Relaxed structures from a DFT study of interstitial H near the interface of SiO2 on 4H-SiC(1-100)

They can include metastable forms and reference structures, such as a clean host or a free molecule. Learned potentials proposed many of the starting structures, and made any amorphous part.

A periodic cell (C80H5O69Si112, charge +1), relaxed in r2SCAN:
266
Lattice="12.3112 0 0 0 10.0772 0 -0.1149 0.7693 25.09" pbc="T T T"
Si 7.633 5.17 0.18
Si 4.537 5.281 0.165
C 7.769 7.075 0.2
C 1.499 7.187 0.235
C 4.614 7.195 0.15
H 3.045 10.034 0.172
Si 10.759 5.148 0.345
Si 1.488 5.297 0.307
C 10.751 7.04 0.368
C 6.084 4.58 1.049
Si 6.171 7.777 1.048
Si 6.106 2.696 1.133
Si 3.036 2.787 1.113
C 9.162 4.546 1.126
Si 3.066 7.766 1.124
Si 9.194 2.702 1.223
Si 12.304 2.656 1.156
C -0.001 4.541 1.172
C 3.044 4.68 1.18
Si 9.222 7.763 1.193
Si 12.29 7.765 1.178
C 3.053 9.635 1.196
C 12.243 9.643 1.191
C 6.176 9.659 1.157
C 9.202 9.658 1.177
Si 1.508 0.199 2.036
Si 4.603 0.208 2.017
C 1.538 2.092 2.028
C 4.56 2.107 2.002
Si 7.674 0.194 2.085
Si 10.732 0.191 2.091
C 7.642 2.091 2.068
C 10.752 2.086 2.072
Si 6.119 5.222 2.869
Si 9.189 5.217 2.911
Si 12.292 5.206 2.944
Si 3.056 5.254 2.942
C 3.063 7.142 2.916
C 6.157 7.121 2.852
C 9.216 7.113 2.947
C 12.295 7.106 2.941
Si 1.523 2.711 3.811
Si 4.58 2.714 3.794
Si 7.66 2.71 3.825
Si 10.75 2.708 3.831
C 1.521 4.6 3.841
C 4.596 4.604 3.806
C 7.653 4.598 3.802
C 10.736 4.595 3.817
Si 7.672 7.74 3.806
Si 10.756 7.736 3.831
Si 1.523 7.751 3.818
Si 4.612 7.756 3.778
C 1.509 9.639 3.821
C 4.604 9.645 3.804
C 7.676 9.628 3.846
C 10.744 9.625 3.853
Si -0.022 0.188 4.717
Si 3.057 0.188 4.694
Si 6.132 0.191 4.704
Si 9.211 0.186 4.729
C -0.021 2.086 4.711
C 3.053 2.084 4.701
C 6.121 2.085 4.694
C 9.208 2.083 4.719
Si 1.515 5.23 5.611
Si 4.598 5.231 5.581
Si 7.666 5.23 5.582
Si 10.744 5.229 5.593
C 1.52 7.124 5.608
C 4.606 7.127 5.573
C 7.674 7.121 5.59
C 10.753 7.119 5.61
Si -0.027 2.709 6.48
Si 3.05 2.707 6.469
Si 6.13 2.707 6.459
Si 9.215 2.708 6.489
C 3.062 4.598 6.498
C 6.13 4.595 6.474
C 9.209 4.598 6.487
C 12.275 4.599 6.498
Si -0.023 7.746 6.496
Si 3.066 7.745 6.478
Si 6.14 7.748 6.47
Si 9.214 7.747 6.484
C -0.024 9.634 6.498
C 3.054 9.634 6.481
C 6.138 9.635 6.484
C 9.218 9.635 6.506
C 4.595 2.08 7.334
C 1.504 2.082 7.361
C 7.67 2.083 7.361
C 10.756 2.091 7.399
Si 1.514 10.264 7.372
Si 4.595 10.261 7.354
Si 7.677 10.265 7.369
Si 10.757 10.268 7.391
Si 6.129 5.228 8.239
Si -0.038 5.229 8.274
Si 3.062 5.225 8.28
Si 9.215 5.233 8.26
C -0.031 7.121 8.29
C 3.069 7.119 8.274
C 6.15 7.118 8.25
C 9.216 7.124 8.27
Si 1.496 2.698 9.126
Si 4.597 2.704 9.083
Si 7.669 2.705 9.124
C 7.666 4.594 9.121
Si 4.626 7.734 9.145
Si 7.681 7.751 9.147
C 4.602 9.617 9.129
Si 10.762 2.711 9.182
C 1.497 4.589 9.152
C 4.617 4.594 9.182
C 10.734 4.605 9.212
Si 1.52 7.746 9.152
Si 10.738 7.753 9.176
C 1.508 9.631 9.159
C 7.685 9.636 9.152
C 10.762 9.64 9.178
C 3.059 2.048 9.923
C 6.116 2.071 9.97
C 9.204 2.081 10.031
Si 3.065 10.227 10.013
Si 6.132 10.26 10
Si 9.223 10.27 10.046
C -0.009 2.098 10.112
Si -0.016 10.27 10.083
Si 1.495 5.238 10.913
Si 7.649 5.247 10.853
C 1.523 7.127 10.937
C 4.667 7.114 10.943
C 7.686 7.134 10.945
Si 4.636 5.227 10.987
Si 10.755 5.27 10.997
C 10.717 7.153 10.995
Si 3.039 2.697 11.618
Si 6.067 2.657 11.717
Si 9.22 2.657 11.8
C 9.154 4.549 11.76
C 3.033 4.587 11.76
Si 3.109 7.698 11.787
Si -0.021 7.767 11.812
Si 6.175 7.802 11.84
C 3.077 9.569 11.804
C 6.142 9.674 11.775
C 9.225 9.693 11.846
Si -0.006 2.748 11.922
C 6.218 4.548 11.888
C -0.038 4.646 11.924
Si 9.182 7.823 11.872
C -0.014 9.626 11.886
C 4.519 2.089 12.607
C 7.609 2.111 12.641
C 1.614 2.05 12.654
C 10.743 2.084 12.724
Si 1.571 10.221 12.697
Si 4.591 10.271 12.667
Si 7.652 10.316 12.684
Si 10.77 10.283 12.796
O 8.703 4.937 13.193
O 3.263 6.922 13.244
O 12.233 7.098 13.316
Si 2.974 5.332 13.469
O 6.394 7.474 13.468
O 8.977 7.52 13.512
Si 7.022 4.415 13.571
Si 0.08 5.501 13.602
H 10.689 2.453 13.758
H 9.413 5.114 13.849
O 7.341 2.838 13.903
O 2.117 2.526 13.956
Si 3.758 2.77 14.14
H 4.631 9.817 14.073
O 1.541 5.23 14.22
O 1.716 9.727 14.231
O 7.626 9.704 14.197
O 4.011 4.404 14.328
Si 7.659 8.078 14.352
O 10.813 9.818 14.363
O 11.282 5.07 14.732
O 6.676 5.118 14.932
O 4.195 2.082 15.507
O 2.78 7.751 15.744
Si 1.746 9.006 15.676
O 7.657 7.788 15.94
Si 11.181 9.407 15.895
O 0.223 8.51 15.955
Si 11.282 4.672 16.336
O 10.985 3.086 16.423
Si 6.072 5.181 16.45
O 5.053 6.434 16.446
O 9.948 8.666 16.593
O 11.508 0.617 16.792
Si 3.967 7.551 16.844
O 2.249 10.105 16.767
Si 4.154 2.852 16.936
O 5.448 3.796 16.984
O 10.036 5.437 17.001
O 2.917 3.889 17.058
O 0.4 4.949 17.074
O 4.599 9.053 17.105
Si 8.509 8.35 17.255
O 7.359 5.301 17.362
Si 11.676 2.038 17.46
O 0.91 2.453 17.679
Si 3.552 10.162 17.747
Si 1.494 3.96 17.807
O 4.114 1.596 17.958
Si 8.782 5.537 18.037
O 7.77 9.636 17.956
O 3.239 7.112 18.224
O 8.705 7.147 18.36
O 11.019 2.156 18.921
O 8.928 4.361 19.152
O 3.159 9.595 19.212
O 1.763 4.379 19.338
Si 8.02 10.207 19.498
Si 3.325 8.015 19.576
O 9.594 9.791 19.604
O 7.897 1.792 19.773
O 4.817 7.782 20.139
Si 8.57 3.247 20.323
O 11.693 8.157 20.337
Si 11.286 2.161 20.526
O 2.084 7.586 20.487
O 7.014 9.32 20.465
Si 10.675 9.376 20.733
Si 1.197 4.353 20.859
O 0.211 3.079 20.993
O 11.546 10.718 21.024
O 9.912 2.785 21.107
O 0.366 5.738 21.068
Si 0.6 7.343 21.078
Si 6.112 8.07 21.063
O 6.938 6.678 21.225
O 7.789 4.187 21.425
O 2.438 4.163 21.92
O 9.676 8.989 21.936
Si 7.805 5.655 22.155
O 9.244 6.437 22.341
O 5.494 8.341 22.525
O 0.607 7.909 22.577
Si 9.378 7.902 23.062
O 2.939 8.962 23.107
Si 2.747 4.514 23.474
Si 1.409 8.798 23.642
Si 4.477 8.931 23.609
O 4.098 5.423 23.744
O 7.316 5.474 23.705
O 0.778 10.314 23.684
O 4.968 10.496 23.735
O 7.652 0.903 23.854
O 10.501 0.876 23.885
O 1.462 5.427 23.896
O 8 8.249 23.898
H 10.7 5.498 24.026
O 10.653 8.136 24.042
Si 6.176 1.121 24.549
Si 11.989 1.044 24.561
Si 9.076 1.21 24.595
O 2.862 3.268 24.555
O 5.965 2.731 24.745
O -0.087 2.663 24.765
O 9.086 2.833 24.812

A periodic cell (C80H5O69Si112, charge +1), relaxed in HSE06:
266
Lattice="12.3112 0 0 0 10.0772 0 -0.1149 0.7693 25.09" pbc="T T T"
Si 7.629 5.168 0.195
Si 4.533 5.28 0.181
C 7.77 7.073 0.207
C 4.614 7.194 0.163
H 3.043 10.03 0.186
Si 1.486 5.295 0.325
C 1.497 7.185 0.251
Si 10.754 5.147 0.365
C 10.747 7.038 0.376
Si 6.103 2.693 1.149
Si 3.033 2.787 1.13
C 9.157 4.543 1.142
C 6.08 4.578 1.062
Si 3.064 7.763 1.137
Si 6.172 7.772 1.06
Si 9.191 2.698 1.239
Si 12.301 2.651 1.17
C -0.005 4.537 1.187
C 3.041 4.679 1.195
Si 9.22 7.758 1.207
Si 12.287 7.761 1.19
C 3.05 9.631 1.21
C 12.241 9.64 1.208
C 6.175 9.656 1.174
C 9.199 9.654 1.195
Si 1.506 0.196 2.049
Si 4.6 0.205 2.029
C 1.536 2.089 2.041
C 4.557 2.103 2.013
Si 7.671 0.191 2.098
Si 10.729 0.188 2.105
C 7.639 2.087 2.079
C 10.749 2.082 2.084
Si 6.116 5.219 2.878
Si 9.185 5.214 2.921
C 3.06 7.14 2.927
C 6.155 7.118 2.861
Si 12.288 5.203 2.954
Si 3.051 5.253 2.954
C 9.213 7.109 2.958
C 12.291 7.103 2.951
Si 1.519 2.709 3.818
Si 4.576 2.712 3.8
Si 7.657 2.709 3.833
Si 10.747 2.706 3.839
C 1.517 4.598 3.849
C 4.592 4.602 3.812
C 7.649 4.596 3.809
C 10.732 4.593 3.824
Si 1.519 7.749 3.825
Si 7.669 7.738 3.813
Si 10.754 7.734 3.838
Si 4.61 7.754 3.784
C 1.506 9.637 3.83
C 4.601 9.643 3.812
C 7.674 9.625 3.855
C 10.742 9.623 3.862
Si 3.053 0.186 4.699
Si 6.129 0.19 4.708
Si 9.209 0.184 4.734
Si 12.286 0.187 4.722
C 3.049 2.082 4.704
C 6.117 2.083 4.696
C 9.205 2.082 4.723
C 12.287 2.084 4.716
Si 1.509 5.229 5.616
Si 4.592 5.23 5.582
Si 7.662 5.229 5.584
Si 10.74 5.228 5.596
C 1.515 7.123 5.612
C 4.602 7.126 5.576
C 7.671 7.12 5.593
C 10.75 7.118 5.614
Si 3.045 2.707 6.468
Si 6.127 2.706 6.457
Si 9.213 2.708 6.489
Si 12.28 2.709 6.482
C 3.056 4.598 6.498
C 6.125 4.594 6.47
C 9.207 4.598 6.487
C 12.27 4.598 6.501
Si -0.027 7.745 6.497
Si 3.062 7.745 6.478
Si 6.136 7.748 6.467
Si 9.211 7.747 6.483
C -0.027 9.633 6.501
C 3.05 9.633 6.482
C 6.135 9.635 6.484
C 9.216 9.635 6.507
C 4.591 2.08 7.327
Si 4.591 10.262 7.349
C 1.499 2.082 7.359
C 7.668 2.083 7.356
C 10.752 2.092 7.4
Si 1.51 10.265 7.371
Si 7.675 10.267 7.365
Si 10.755 10.27 7.39
Si 6.122 5.228 8.228
C 6.145 7.119 8.242
Si 3.054 5.226 8.275
Si 9.212 5.233 8.256
Si 12.266 5.23 8.275
C -0.035 7.122 8.287
C 3.063 7.119 8.27
C 9.213 7.125 8.266
Si 1.49 2.699 9.12
Si 4.591 2.706 9.071
Si 7.666 2.707 9.116
C 1.49 4.59 9.148
C 7.66 4.596 9.104
Si 1.516 7.746 9.148
Si 4.621 7.736 9.133
Si 7.674 7.754 9.131
C 4.598 9.618 9.121
C 7.685 9.639 9.145
Si 10.759 2.714 9.18
C 4.611 4.595 9.167
C 10.727 4.608 9.215
Si 10.736 7.755 9.166
C 1.504 9.632 9.155
C 10.76 9.643 9.176
C 3.055 2.048 9.91
C 6.111 2.071 9.953
C 9.2 2.092 10.03
Si 3.062 10.229 10.003
Si 6.129 10.265 9.983
Si 9.222 10.279 10.037
C -0.011 2.099 10.107
Si -0.017 10.273 10.08
Si 7.636 5.242 10.831
Si 1.485 5.237 10.909
C 1.518 7.127 10.93
C 4.665 7.116 10.924
C 7.676 7.138 10.925
Si 4.631 5.226 10.965
Si 10.744 5.264 11.004
C 10.714 7.153 10.983
Si 3.035 2.7 11.603
Si 6.061 2.661 11.695
C 3.032 4.588 11.738
Si 9.216 2.678 11.799
C 9.124 4.582 11.783
Si 3.109 7.7 11.769
Si -0.024 7.766 11.806
Si 6.167 7.813 11.814
Si 9.178 7.837 11.812
C 3.077 9.571 11.789
C 6.14 9.683 11.758
C 9.225 9.694 11.84
Si -0.007 2.75 11.916
C 6.203 4.548 11.854
C -0.043 4.648 11.926
C -0.015 9.628 11.882
C 1.617 2.053 12.649
C 4.516 2.094 12.587
C 7.606 2.122 12.625
Si 4.588 10.281 12.646
C 10.739 2.089 12.717
Si 1.575 10.224 12.689
Si 7.651 10.328 12.657
Si 10.774 10.29 12.793
O 8.695 4.976 13.194
O 3.286 6.925 13.22
O 12.22 7.097 13.302
Si 2.988 5.339 13.44
H 8.887 5.969 13.416
O 6.388 7.494 13.446
Si 7.028 4.427 13.528
O 8.945 7.431 13.471
Si 0.087 5.506 13.613
H 10.684 2.47 13.745
O 2.118 2.533 13.929
O 7.358 2.857 13.862
Si 3.754 2.78 14.121
H 4.641 9.832 14.052
O 1.565 5.252 14.187
O 1.736 9.722 14.218
O 7.662 9.696 14.163
O 4.009 4.406 14.303
Si 7.636 8.086 14.338
O 10.809 9.81 14.357
O 11.374 5.091 14.794
O 6.62 5.136 14.867
O 4.198 2.095 15.484
O 2.796 7.749 15.742
Si 1.767 9.009 15.667
O 7.672 7.806 15.917
O 0.24 8.533 15.95
Si 11.19 9.416 15.893
O 11.022 3.098 16.445
Si 11.339 4.681 16.369
Si 6.093 5.173 16.411
O 5.074 6.425 16.467
O 9.959 8.67 16.593
O 11.508 0.629 16.781
Si 3.98 7.54 16.844
O 2.287 10.103 16.751
Si 4.19 2.842 16.924
O 5.48 3.79 16.96
O 2.951 3.861 17.096
O 0.452 4.932 17.126
O 10.12 5.447 17.077
O 4.624 9.034 17.092
O 7.432 5.271 17.244
Si 8.518 8.351 17.248
Si 11.696 2.039 17.47
O 0.933 2.43 17.701
Si 3.59 10.153 17.728
Si 1.529 3.93 17.842
O 4.179 1.573 17.928
Si 8.801 5.525 18.015
O 7.783 9.632 17.958
O 3.248 7.118 18.224
O 8.679 7.134 18.333
O 11.037 2.144 18.927
O 8.876 4.358 19.144
O 3.192 9.602 19.195
O 1.8 4.335 19.375
Si 8.011 10.203 19.504
Si 3.33 8.024 19.569
O 9.579 9.783 19.631
O 7.882 1.785 19.78
O 4.809 7.773 20.153
Si 8.547 3.249 20.32
O 11.69 8.169 20.365
Si 11.276 2.169 20.532
O 2.075 7.627 20.471
O 6.999 9.314 20.46
Si 10.665 9.38 20.758
Si 1.202 4.347 20.88
O 11.523 0.652 21.045
O 0.191 3.094 21.012
O 9.898 2.799 21.089
O 0.396 5.748 21.06
Si 0.609 7.355 21.082
Si 6.1 8.071 21.073
O 6.925 6.682 21.25
O 7.778 4.19 21.431
O 2.429 4.151 21.952
O 9.674 8.981 21.96
Si 7.793 5.652 22.169
O 9.23 6.433 22.358
O 5.484 8.358 22.53
O 0.628 7.902 22.587
Si 9.37 7.893 23.081
O 2.937 8.978 23.136
Si 2.742 4.511 23.5
Si 4.475 8.938 23.625
O 7.314 5.47 23.721
Si 1.409 8.797 23.659
O 0.766 10.305 23.703
O 4.091 5.421 23.765
O 4.972 10.498 23.757
O 7.652 0.903 23.88
O 10.496 0.872 23.913
O 1.459 5.423 23.92
O 8 8.24 23.925
H 10.689 5.498 24.045
O 10.643 8.116 24.063
Si 11.985 1.04 24.581
Si 6.177 1.121 24.57
Si 9.074 1.21 24.619
O 2.86 3.267 24.577
O -0.09 2.655 24.785
O 5.964 2.727 24.764
O 9.085 2.829 24.832

A periodic cell (C80H5O69Si112, charge +1), relaxed in HSE06:
266
Lattice="12.3112 0 0 0 10.0772 0 -0.1149 0.7693 25.09" pbc="T T T"
Si 7.625 5.169 0.197
Si 4.528 5.281 0.182
C 7.765 7.074 0.208
C 4.609 7.194 0.165
H 3.039 10.03 0.187
Si 1.481 5.295 0.326
C 1.492 7.185 0.252
Si 10.75 5.147 0.366
C 10.743 7.039 0.377
Si 6.098 2.693 1.149
Si 3.029 2.787 1.13
C 9.152 4.543 1.143
C 6.075 4.579 1.063
Si 3.059 7.763 1.138
Si 6.168 7.772 1.061
Si 9.187 2.699 1.24
Si 12.297 2.651 1.171
C 12.302 4.537 1.187
C 3.036 4.68 1.195
Si 9.216 7.759 1.208
Si 12.282 7.762 1.191
C 3.046 9.632 1.21
C 12.237 9.64 1.209
C 6.17 9.656 1.175
C 9.194 9.655 1.196
Si 1.502 0.196 2.05
Si 4.595 0.205 2.03
C 1.531 2.089 2.041
C 4.552 2.104 2.014
Si 7.667 0.192 2.099
Si 10.725 0.188 2.106
C 7.634 2.088 2.08
C 10.745 2.082 2.084
Si 6.111 5.219 2.879
Si 9.181 5.214 2.922
C 3.055 7.14 2.928
C 6.15 7.118 2.862
Si 12.284 5.203 2.954
Si 3.047 5.254 2.954
C 9.209 7.11 2.959
C 12.287 7.103 2.952
Si 1.515 2.709 3.819
Si 4.571 2.712 3.801
Si 7.652 2.709 3.833
Si 10.743 2.706 3.839
C 1.512 4.598 3.849
C 4.587 4.603 3.813
C 7.644 4.596 3.809
C 10.728 4.593 3.824
Si 1.515 7.749 3.826
Si 7.664 7.738 3.813
Si 10.749 7.734 3.839
Si 4.605 7.755 3.785
C 1.501 9.637 3.83
C 4.597 9.643 3.813
C 7.669 9.626 3.856
C 10.737 9.623 3.863
Si 3.049 0.187 4.699
Si 6.124 0.19 4.708
Si 9.204 0.185 4.734
Si 12.281 0.187 4.723
C 3.045 2.083 4.705
C 6.113 2.083 4.697
C 9.2 2.082 4.723
C 12.282 2.084 4.716
Si 1.505 5.229 5.617
Si 4.587 5.23 5.583
Si 7.657 5.229 5.585
Si 10.736 5.228 5.596
C 1.511 7.123 5.612
C 4.597 7.126 5.576
C 7.666 7.12 5.593
C 10.746 7.118 5.615
Si 3.041 2.708 6.469
Si 6.122 2.707 6.457
Si 9.208 2.709 6.489
Si 12.275 2.709 6.482
C 3.051 4.598 6.498
C 6.12 4.594 6.469
C 9.202 4.598 6.485
C 12.266 4.599 6.501
Si -0.031 7.745 6.497
Si 3.057 7.745 6.479
Si 6.131 7.748 6.467
Si 9.206 7.747 6.482
C 3.046 9.633 6.483
C 6.13 9.635 6.485
C 9.212 9.634 6.508
C 12.279 9.633 6.501
C 4.587 2.08 7.328
Si 4.587 10.263 7.35
C 1.495 2.082 7.359
C 7.663 2.083 7.357
C 10.748 2.092 7.399
Si 1.506 10.265 7.371
Si 7.67 10.268 7.364
Si 10.75 10.271 7.389
Si 6.117 5.227 8.228
C 6.14 7.119 8.242
Si 3.05 5.225 8.277
Si 9.207 5.231 8.255
Si 12.261 5.228 8.276
C -0.038 7.121 8.287
C 3.058 7.12 8.271
C 9.207 7.124 8.266
Si 1.486 2.7 9.121
Si 4.588 2.707 9.073
Si 7.661 2.709 9.117
C 1.486 4.591 9.149
C 7.655 4.597 9.099
Si 1.512 7.747 9.149
Si 4.616 7.736 9.133
Si 7.668 7.755 9.127
C 4.594 9.619 9.122
C 7.68 9.639 9.146
Si 10.754 2.714 9.181
C 4.606 4.596 9.168
C 10.722 4.607 9.213
Si 10.733 7.755 9.159
C 1.499 9.632 9.156
C 10.755 9.643 9.176
C 3.05 2.049 9.91
C 6.107 2.073 9.956
C 9.195 2.091 10.031
Si 3.057 10.231 10.003
Si 6.124 10.269 9.983
Si 9.217 10.283 10.034
C -0.016 2.1 10.107
Si -0.021 10.274 10.08
Si 7.637 5.232 10.832
Si 1.479 5.236 10.91
C 1.514 7.127 10.932
C 4.661 7.116 10.924
C 7.67 7.137 10.928
Si 4.634 5.223 10.969
Si 10.725 5.256 11.006
C 10.713 7.152 10.977
Si 3.031 2.702 11.603
Si 6.059 2.672 11.701
C 3.028 4.59 11.738
Si 9.211 2.692 11.8
C 9.114 4.589 11.796
Si 3.105 7.7 11.77
Si -0.027 7.766 11.805
Si 6.159 7.816 11.809
Si 9.178 7.846 11.762
C 3.073 9.572 11.79
C 6.136 9.684 11.76
C 9.22 9.69 11.846
Si -0.013 2.751 11.916
C -0.051 4.649 11.924
C 6.202 4.551 11.853
C -0.02 9.628 11.882
C 1.612 2.055 12.649
C 4.511 2.097 12.587
C 7.604 2.126 12.628
Si 4.582 10.287 12.645
C 10.734 2.088 12.717
Si 1.57 10.225 12.689
Si 7.645 10.337 12.651
Si 10.773 10.294 12.795
O 8.673 5.021 13.164
O 3.284 6.927 13.22
O 12.202 7.096 13.3
Si 2.982 5.34 13.44
Si 7.099 4.446 13.518
H 8.909 6.383 13.508
O 8.944 7.436 13.503
O 6.378 7.504 13.451
Si 0.077 5.504 13.612
H 10.677 2.472 13.744
O 2.114 2.536 13.927
O 7.354 2.856 13.864
Si 3.751 2.784 14.12
H 4.636 9.834 14.051
O 1.557 5.26 14.183
O 1.725 9.718 14.217
O 7.665 9.704 14.164
O 3.998 4.409 14.309
Si 7.571 8.115 14.377
O 10.798 9.806 14.357
O 11.371 5.094 14.798
O 6.631 5.137 14.857
O 4.19 2.091 15.481
O 2.781 7.744 15.744
Si 1.758 9.007 15.668
O 7.638 7.82 15.941
Si 11.178 9.416 15.895
O 0.229 8.536 15.954
O 11.012 3.097 16.447
Si 11.331 4.68 16.371
Si 6.09 5.168 16.391
O 5.066 6.42 16.448
O 9.941 8.665 16.583
O 2.281 10.102 16.749
O 11.486 0.627 16.789
Si 3.973 7.532 16.838
Si 4.187 2.839 16.919
O 5.477 3.788 16.949
O 2.946 3.854 17.098
O 0.444 4.927 17.13
O 10.109 5.446 17.077
O 4.618 9.028 17.08
O 7.418 5.281 17.247
Si 8.511 8.357 17.267
Si 11.686 2.039 17.472
O 0.925 2.425 17.699
Si 3.588 10.149 17.72
Si 1.523 3.924 17.842
O 4.181 1.568 17.922
Si 8.79 5.523 18.015
O 7.776 9.638 17.97
O 3.252 7.111 18.223
O 8.675 7.133 18.34
O 11.03 2.147 18.931
O 8.865 4.356 19.144
O 3.192 9.598 19.187
O 1.795 4.33 19.375
Si 8.007 10.207 19.517
Si 3.33 8.022 19.566
O 9.576 9.784 19.634
O 7.877 1.787 19.79
O 4.809 7.775 20.152
Si 8.543 3.251 20.325
O 11.689 8.172 20.363
Si 11.272 2.172 20.535
O 2.075 7.627 20.468
O 6.997 9.316 20.47
Si 10.663 9.382 20.76
Si 1.2 4.347 20.88
O 11.519 0.655 21.047
O 0.187 3.096 21.016
O 9.894 2.803 21.093
O 0.394 5.75 21.058
Si 0.608 7.356 21.08
Si 6.097 8.071 21.077
O 6.922 6.683 21.252
O 7.773 4.192 21.435
O 2.426 4.153 21.952
O 9.672 8.98 21.962
Si 7.79 5.654 22.173
O 9.227 6.433 22.36
O 5.477 8.354 22.533
O 0.626 7.903 22.586
Si 9.368 7.894 23.083
O 2.933 8.98 23.137
Si 2.738 4.512 23.501
Si 4.47 8.938 23.627
O 7.31 5.471 23.724
Si 1.404 8.798 23.66
O 0.76 10.305 23.703
O 4.087 5.422 23.766
O 4.968 10.498 23.757
O 7.647 0.903 23.881
O 10.491 0.873 23.914
O 1.455 5.423 23.92
O 7.997 8.24 23.926
H 10.685 5.499 24.046
O 10.641 8.116 24.064
Si 11.98 1.04 24.582
Si 6.173 1.121 24.571
Si 9.069 1.21 24.62
O 2.856 3.268 24.577
O -0.095 2.655 24.786
O 5.96 2.727 24.764
O 9.08 2.83 24.832
